Relaxed surfaces of La3Sn4 (Cmcm)

Miller indices refer to the conventional cell with roughly a = 4.5 Å, b = 11.8 Å, c = 15.7 Å. A slab's termination, or an adsorbate's site, needn't be the most stable one. Unless it was free, the lattice is the bulk crystal's, which may come from another functional.

A (010) slab (24 La and 32 Sn atoms), relaxed in PBEsol:
56
Lattice="8.9915 0 0 0 15.7817 0 0 0 27.4764" pbc="T T F"
Sn 0 8.281 8.421
La 0 11.836 8.359
La 4.496 11.836 8.379
Sn 0 15.392 8.421
Sn 2.384 9.611 9.152
Sn 6.608 9.611 9.152
Sn 2.384 14.061 9.152
Sn 6.608 14.061 9.152
La 2.175 1.512 10.006
La 6.816 1.512 10.006
La 2.175 6.379 10.006
La 6.816 6.379 10.006
Sn 4.496 3.945 10.338
Sn 0 3.945 10.395
Sn 2.22 11.836 11.057
Sn 6.771 11.836 11.057
La 0 9.447 11.699
La 4.496 9.453 11.744
La 0 14.225 11.699
La 4.496 14.22 11.744
Sn 4.496 1.706 12.301
Sn 4.496 6.185 12.301
Sn 0 1.714 12.397
Sn 0 6.177 12.397
La 2.261 3.945 13.185
La 6.731 3.945 13.185
Sn 2.243 0 13.738
Sn 6.748 0 13.738
Sn 2.243 7.891 13.738
Sn 6.748 7.891 13.738
La 2.261 11.836 14.291
La 6.731 11.836 14.291
Sn 0 9.605 15.08
Sn 0 14.068 15.08
Sn 4.496 9.597 15.175
Sn 4.496 14.075 15.175
La 4.496 1.562 15.732
La 4.496 6.329 15.732
La 0 1.557 15.777
La 0 6.334 15.777
Sn 2.22 3.945 16.419
Sn 6.771 3.945 16.419
Sn 0 11.836 17.081
Sn 4.496 11.836 17.138
La 2.175 9.403 17.471
La 6.816 9.403 17.471
La 2.175 14.27 17.471
La 6.816 14.27 17.471
Sn 2.384 1.721 18.324
Sn 6.608 1.721 18.324
Sn 2.384 6.17 18.324
Sn 6.608 6.17 18.324
Sn 0 0.39 19.056
La 0 3.945 19.117
La 4.496 3.945 19.098
Sn 0 7.501 19.056

A (010) slab (12 La and 16 Sn atoms), relaxed in PBEsol with the first 10 atoms held:
28
Lattice="4.4958 0 0 0 15.7817 0 0 0 26.9849" pbc="T T F"
La 0 9.427 11.688
La 0 14.245 11.688
Sn 0 1.69 12.378
Sn 0 6.201 12.378
La 2.248 3.945 13.247
Sn 2.248 0 13.738
Sn 2.248 7.891 13.738
La 2.248 11.836 14.23
Sn 0 9.581 15.099
Sn 0 14.092 15.099
Sn 0 8.195 8.24
La 0 11.836 8.212
Sn 0 15.477 8.24
Sn 2.248 9.717 9.074
Sn 2.248 13.955 9.074
La 2.248 1.492 10.011
La 2.248 6.399 10.011
Sn 0 3.945 10.45
Sn 2.248 11.836 11.079
La 0 1.558 15.762
La 0 6.333 15.762
Sn 2.248 3.945 16.505
Sn 0 11.836 17.125
La 2.248 9.411 17.413
La 2.248 14.261 17.413
Sn 2.248 1.679 18.293
Sn 2.248 6.212 18.293
La 0 3.945 19.055

A (001) slab (12 La and 16 Sn atoms), relaxed in PBEsol:
28
Lattice="6.3307 0 0 3.1381 8.4056 0 0 0 31.4217" pbc="T T F"
Sn 9.261 8.316 8.478
Sn 4.181 1.748 9.427
Sn 2.677 5.646 9.393
La 5.869 7.138 9.376
La 1.093 2.75 9.521
Sn 7.246 5.214 11.695
Sn 2.573 0.937 11.766
La 4.26 4.032 11.822
La 9.005 8.211 11.866
Sn 2.682 5.783 14.045
Sn 4.259 1.658 14.056
La 1.123 2.833 14.153
La 5.877 7.041 14.185
Sn 9.414 8.381 15.636
Sn 4.789 4.227 15.786
La 8.327 5.567 17.237
La 3.611 1.37 17.269
Sn 6.806 2.545 17.365
Sn 5.191 6.825 17.377
La 0.475 0.171 19.6
La 5.198 4.398 19.556
Sn 2.161 3.266 19.656
Sn 6.957 7.395 19.727
La 3.641 1.453 21.901
Sn 6.884 2.455 21.994
La 8.334 5.471 22.046
Sn 5.195 6.962 22.029
Sn 4.942 4.292 22.944

A (021) slab (12 La and 16 Sn atoms), relaxed in PBEsol with the first 11 atoms held:
28
Lattice="4.4958 0 0 2.2479 16.8549 0 0 0 28.5729" pbc="T T F"
Sn 2.248 6.721 12.659
La 4.496 4.237 12.896
Sn 4.496 0.973 13.383
La 4.496 15.411 13.361
Sn 2.248 9.484 13.606
Sn 4.496 11.545 14.286
Sn 2.248 13.605 14.967
Sn 2.248 5.261 15.19
La 4.496 7.678 15.212
La 2.248 1.997 15.677
Sn 2.248 16.368 15.914
La 2.248 13.357 7.943
Sn 4.496 15.732 7.932
Sn 4.496 11.517 9.48
La 2.248 16.753 10.161
Sn 4.496 14.252 10.368
La 4.496 8.823 11.401
Sn 2.248 1.951 11.787
La 2.248 12.287 11.864
Sn 4.496 4.248 16.771
La 2.248 10.821 16.755
La 4.496 14.263 17.24
Sn 4.496 8.757 18.211
La 2.248 6.288 18.384
Sn 4.496 11.479 19.443
Sn 2.248 13.236 19.39
Sn 4.496 7.24 20.643
La 2.248 9.571 20.743

A (114) slab (24 La and 32 Sn atoms), relaxed in PBEsol with the first 28 atoms held:
56
Lattice="6.3307 0 0 0.0546 23.0582 0 0 0 25.9023" pbc="T T F"
La 2.074 20.044 10.697
Sn 2.209 0.335 10.856
Sn 5.857 8.442 10.976
La 3.616 3.348 11.333
La 1.137 11.293 11.393
Sn 1.123 14.593 11.388
Sn 6.331 5.401 11.513
Sn 3.193 16.93 11.513
Sn 5.263 19.266 11.637
La 5.249 22.567 11.632
La 2.715 7.454 11.693
Sn 0.474 2.36 12.05
Sn 4.121 10.466 12.169
La 4.312 13.815 12.329
La 0.477 16.98 13.573
Sn 0.668 20.329 13.733
Sn 4.261 5.378 13.853
La 2.019 0.284 14.209
La 5.871 8.228 14.27
Sn 5.857 11.529 14.265
Sn 4.734 2.337 14.389
Sn 1.596 13.866 14.389
Sn 3.666 16.202 14.514
La 3.652 19.503 14.509
La 1.119 4.389 14.57
Sn 5.263 22.354 14.926
Sn 2.525 7.402 15.046
La 2.715 10.751 15.206
La 3.691 0.043 8.044
Sn 3.743 3.274 8.026
Sn 1.298 11.619 8.046
La 5.236 6.281 8.588
La 2.786 14.419 8.645
Sn 3.002 17.673 8.634
Sn 1.306 8.792 8.698
Sn 0.638 22.399 8.655
La 0.48 2.632 8.796
La 4.378 10.577 8.885
Sn 5.021 20.128 8.87
Sn 2.087 5.441 9.07
Sn 5.808 13.56 9.174
La 6.104 16.94 9.49
La 5.016 13.855 16.412
Sn 5.312 17.235 16.729
Sn 2.647 2.297 16.833
Sn 6.099 10.668 17.033
La 0.411 20.218 17.018
La 4.254 5.105 17.106
Sn 4.151 8.396 17.247
Sn 3.483 22.003 17.204
La 5.829 1.456 17.315
Sn 1.787 13.123 17.268
La 2.003 16.377 17.257
Sn 0.992 4.463 17.876
La 1.044 7.694 17.859
Sn 3.491 19.176 17.856
